Relaxed structures from a DFT study of these cases:
- a 2-atom Ti cluster on bare TiN(111), ending in Ti
- a single Ti adatom on bare TiN(111), ending in Ti
- a 3-atom Ti cluster on bare TiN(111), ending in Ti
- a 4-atom Ti cluster on bare TiN(111), ending in Ti
- a 5-atom Ti cluster on bare TiN(111), ending in Ti
- a 6-atom Ti cluster on bare TiN(111), ending in Ti

They can include metastable forms and reference structures, such as a clean host or a free molecule. Learned potentials proposed many of the starting structures, and made any amorphous part.

A slab (N36O12Ti54, net moment 0.4 μB), relaxed in r2SCAN+rVV10 with the first 48 atoms held:
102
Lattice="10.3475 0 0 -5.1737 8.9612 0 0 0 26.7" pbc="T T F"
O 1.725 0 2
O 6.898 0 2
O -0.862 1.494 2
O 4.311 1.494 2
O 1.725 2.987 2
O 6.898 2.987 2
O -0.862 4.481 2
O 4.311 4.481 2
O -3.449 5.974 2
O 1.725 5.974 2
O -0.862 7.468 2
O 4.311 7.468 2
Ti 3.449 0 2.95
Ti 8.623 0 2.95
Ti 0.862 1.494 2.95
Ti 6.036 1.494 2.95
Ti -1.725 2.987 2.95
Ti 3.449 2.987 2.95
Ti 0.862 4.481 2.95
Ti 6.036 4.481 2.95
Ti -1.725 5.974 2.95
Ti 3.449 5.974 2.95
Ti -4.312 7.468 2.95
Ti 0.862 7.468 2.95
N 0 0 4.17
N 5.174 0 4.17
N 2.587 1.494 4.17
N 7.761 1.494 4.17
N 0 2.987 4.17
N 5.174 2.987 4.17
N -2.587 4.481 4.17
N 2.587 4.481 4.17
N 0 5.974 4.17
N 5.174 5.974 4.17
N -2.587 7.468 4.17
N 2.587 7.468 4.17
Ti 1.725 0 5.389
Ti 6.898 0 5.389
Ti -0.862 1.494 5.389
Ti 4.311 1.494 5.389
Ti 1.725 2.987 5.389
Ti 6.898 2.987 5.389
Ti -0.862 4.481 5.389
Ti 4.311 4.481 5.389
Ti -3.449 5.974 5.389
Ti 1.725 5.974 5.389
Ti -0.862 7.468 5.389
Ti 4.311 7.468 5.389
N 8.619 0.004 6.627
N 0.859 1.498 6.612
N 6.029 1.486 6.628
N 3.447 2.993 6.612
N 8.606 2.984 6.627
N 0.859 4.487 6.621
N 6.034 4.486 6.627
N -1.721 5.967 6.633
N 3.461 5.987 6.627
N -4.302 7.47 6.627
N 0.867 7.462 6.633
N -1.72 8.954 6.628
Ti 2.586 1.496 7.828
Ti -0.02 2.995 7.835
Ti 5.176 2.985 7.842
Ti 2.591 4.503 7.835
Ti -5.173 8.959 7.842
Ti 7.733 1.486 7.875
Ti 7.746 4.482 7.879
Ti -0.006 5.985 7.875
Ti 5.194 5.995 7.875
Ti -2.575 7.443 7.875
Ti 2.593 7.481 7.879
Ti 0.015 8.939 7.875
N 1.727 0.003 9.047
N 4.307 1.493 9.047
N 1.72 2.996 9.012
N 9.477 1.495 9.051
N 6.877 2.981 9.092
N -0.876 4.477 9.077
N 4.315 4.488 9.051
N -3.439 5.976 9.124
N 1.735 5.984 9.077
N -0.852 7.451 9.124
N 4.328 7.483 9.092
N 1.718 8.953 9.124
Ti 3.431 0.031 10.182
Ti 8.668 0.016 10.217
Ti 0.865 1.516 10.225
Ti 5.974 1.521 10.232
Ti -1.708 2.965 10.221
Ti 3.429 2.996 10.225
Ti 0.883 4.445 10.2
Ti 6 4.45 10.217
Ti -1.711 5.938 10.241
Ti 3.46 5.949 10.222
Ti 0.887 7.438 10.241
Ti -4.304 7.535 10.232
Ti 2.592 1.484 12.418
Ti 0.044 0.226 12.462
Ti 0.134 3.037 12.479
Ti 4.958 3.066 12.461
Ti 2.473 4.386 12.48
Ti 1.952 2.577 14.489

A slab (N36O12Ti54, net moment 0.9 μB), relaxed in RPBE with the first 48 atoms held:
102
Lattice="10.3475 0 0 -5.1737 8.9612 0 0 0 26.7" pbc="T T F"
O 1.725 0 2
O 6.898 0 2
O -0.862 1.494 2
O 4.311 1.494 2
O 1.725 2.987 2
O 6.898 2.987 2
O -0.862 4.481 2
O 4.311 4.481 2
O -3.449 5.974 2
O 1.725 5.974 2
O -0.862 7.468 2
O 4.311 7.468 2
Ti 3.449 0 2.95
Ti 8.623 0 2.95
Ti 0.862 1.494 2.95
Ti 6.036 1.494 2.95
Ti -1.725 2.987 2.95
Ti 3.449 2.987 2.95
Ti 0.862 4.481 2.95
Ti 6.036 4.481 2.95
Ti -1.725 5.974 2.95
Ti 3.449 5.974 2.95
Ti -4.312 7.468 2.95
Ti 0.862 7.468 2.95
N 0 0 4.17
N 5.174 0 4.17
N 2.587 1.494 4.17
N 7.761 1.494 4.17
N 0 2.987 4.17
N 5.174 2.987 4.17
N -2.587 4.481 4.17
N 2.587 4.481 4.17
N 0 5.974 4.17
N 5.174 5.974 4.17
N -2.587 7.468 4.17
N 2.587 7.468 4.17
Ti 1.725 0 5.389
Ti 6.898 0 5.389
Ti -0.862 1.494 5.389
Ti 4.311 1.494 5.389
Ti 1.725 2.987 5.389
Ti 6.898 2.987 5.389
Ti -0.862 4.481 5.389
Ti 4.311 4.481 5.389
Ti -3.449 5.974 5.389
Ti 1.725 5.974 5.389
Ti -0.862 7.468 5.389
Ti 4.311 7.468 5.389
N 0.858 1.497 6.647
N 3.448 2.992 6.647
N 8.62 0.004 6.66
N 6.031 1.486 6.661
N 8.607 2.984 6.662
N 0.86 4.486 6.656
N 6.034 4.485 6.66
N -1.721 5.966 6.666
N 3.46 5.986 6.662
N -4.302 7.469 6.662
N 0.868 7.461 6.666
N -1.72 8.953 6.662
Ti 2.586 1.494 7.878
Ti 7.737 1.484 7.929
Ti -0.021 2.994 7.895
Ti 5.176 2.982 7.901
Ti 2.592 4.502 7.895
Ti 7.743 4.481 7.932
Ti -0.006 5.985 7.929
Ti 5.195 5.99 7.929
Ti -2.576 7.442 7.929
Ti 2.596 7.483 7.932
Ti 0.017 8.939 7.929
Ti -5.171 8.957 7.902
N 1.729 0.003 9.128
N 4.307 1.492 9.128
N 9.479 1.497 9.132
N 1.719 2.997 9.093
N 4.312 4.488 9.133
N 6.879 2.98 9.174
N -0.878 4.475 9.155
N -3.437 5.977 9.212
N 1.738 5.985 9.155
N -0.848 7.442 9.207
N 4.327 7.481 9.175
N 1.716 8.952 9.211
Ti 3.438 0.019 10.259
Ti 8.666 0.021 10.307
Ti 0.867 1.515 10.316
Ti 5.978 1.522 10.332
Ti 3.429 2.994 10.317
Ti 8.631 2.964 10.32
Ti 0.879 4.453 10.305
Ti 5.996 4.453 10.308
Ti -1.712 5.935 10.333
Ti 3.465 5.955 10.321
Ti 0.89 7.438 10.332
Ti -4.308 7.532 10.333
Ti 2.628 1.416 12.519
Ti 0.027 0.307 12.623
Ti 0.118 3.078 12.599
Ti 4.9 3.111 12.618
Ti 2.45 4.417 12.601
Ti 1.968 2.523 14.487
